Relaxed crystal structures

SmBi3O4Cl4 (Pmm2), relaxed in vdW-DF3-opt2:
{"group": "Pmm2", "cell": {"a": 3.912, "b": 7.847, "c": 7.202}, "sites": [["Sm", "1a", 0, 0, 0], ["Bi", "1b", 0, 0.5, 0.0153], ["Bi", "2h", 0.5, 0.2467, 0.3546], ["O", "1c", 0.5, 0, 0.1845], ["O", "1d", 0.5, 0.5, 0.182], ["O", "2g", 0, 0.2527, 0.1819], ["Cl", "1a", 0, 0, 0.5522], ["Cl", "1b", 0, 0.5, 0.5448], ["Cl", "2h", 0.5, 0.2332, 0.8331]]}

BiAlO3 (R3c), relaxed in vdW-DF3-opt2:
{"group": "R3c", "cell": {"a": 5.385, "c": 13.29}, "sites": [["Bi", "6a", 0, 0, 0], ["Al", "6a", 0, 0, 0.2288], ["O", "18b", 0.5512, 0.0101, 0.9684]]}

BiGaO3 (Cm), relaxed in vdW-DF3-opt2:
{"group": "Cm", "cell": {"a": 5.252, "b": 5.233, "c": 4.789, "beta": 87.77}, "sites": [["Bi", "2a", 0, 0, 0], ["Ga", "2a", 0.5357, 0, 0.5583], ["O", "2a", 0.5576, 0, 0.1746], ["O", "4b", 0.2862, 0.2517, 0.7019]]}

BiAlO3 (Cm), relaxed in vdW-DF3-opt2:
{"group": "Cm", "cell": {"a": 5.164, "b": 5.155, "c": 4.481, "beta": 88.64}, "sites": [["Bi", "2a", 0, 0, 0], ["Al", "2a", 0.5254, 0, 0.5587], ["O", "2a", 0.5404, 0, 0.1599], ["O", "4b", 0.2773, 0.2514, 0.669]]}

Bi2ZnTiO6 (Cm), relaxed in vdW-DF3-opt2:
{"group": "Cm", "cell": {"a": 7.849, "b": 7.403, "c": 4.817, "beta": 87.17}, "sites": [["Bi", "4b", 0.25, 0.2355, 0], ["Zn", "2a", 0.0205, 0, 0.559], ["Ti", "2a", 0.5422, 0, 0.5811], ["O", "2a", 0.088, 0, 0.1723], ["O", "2a", 0.5428, 0, 0.213], ["O", "2a", 0.3007, 0, 0.7151], ["O", "2a", 0.7726, 0, 0.6889], ["O", "4b", 0.0374, 0.2518, 0.7219]]}

Bi2ScGaO6 (Cm), relaxed in vdW-DF3-opt2:
{"group": "Im", "cell": {"a": 5.46, "b": 5.416, "c": 9.514, "beta": 86.7}, "sites": [["Bi", "2a", 0, 0, 0], ["Bi", "2a", -0.0033, 0, 0.4995], ["Ga", "2a", 0.5604, 0, 0.2866], ["Sc", "2a", 0.5601, 0, 0.7871], ["O", "2a", 0.5941, 0, 0.0894], ["O", "2a", 0.5977, 0, 0.5857], ["O", "4b", 0.3215, 0.2481, 0.3525], ["O", "4b", 0.8071, 0.2392, 0.3508]]}

Bi2InGaO6 (Cm), relaxed in vdW-DF3-opt2:
{"group": "Im", "cell": {"a": 5.409, "b": 5.37, "c": 10.06, "beta": 86.41}, "sites": [["Bi", "2a", 0, 0, 0], ["Bi", "2a", 0.0017, 0, 0.4974], ["Ga", "2a", 0.5621, 0, 0.2889], ["In", "2a", 0.5601, 0, 0.7756], ["O", "2a", 0.5957, 0, 0.1034], ["O", "2a", 0.5895, 0, 0.5753], ["O", "4b", 0.3167, 0.2463, 0.3601], ["O", "4b", 0.8025, 0.2401, 0.3595]]}

Bi2ScGaO6 (R3), relaxed in vdW-DF3-opt2:
{"group": "R3", "cell": {"a": 5.641, "c": 14.049}, "sites": [["Bi", "3a", 0, 0, 0], ["Bi", "3a", 0, 0, 0.5001], ["Sc", "3a", 0, 0, 0.2229], ["Ga", "3a", 0, 0, 0.7212], ["O", "9b", 0.0984, 0.3448, 0.7866], ["O", "9b", 0.1038, 0.7441, 0.2901]]}

Bi2MgTiO6 (Cm), relaxed in vdW-DF3-opt2:
{"group": "Cm", "cell": {"a": 7.758, "b": 7.499, "c": 4.731, "beta": 87.72}, "sites": [["Bi", "4b", 0.25, 0.2337, 0], ["Mg", "2a", 0.0277, 0, 0.5746], ["Ti", "2a", 0.542, 0, 0.577], ["O", "2a", 0.0846, 0, 0.1672], ["O", "2a", 0.5387, 0, 0.2017], ["O", "2a", 0.2934, 0, 0.7041], ["O", "2a", 0.7742, 0, 0.6814], ["O", "4b", 0.0346, 0.2548, 0.7137]]}
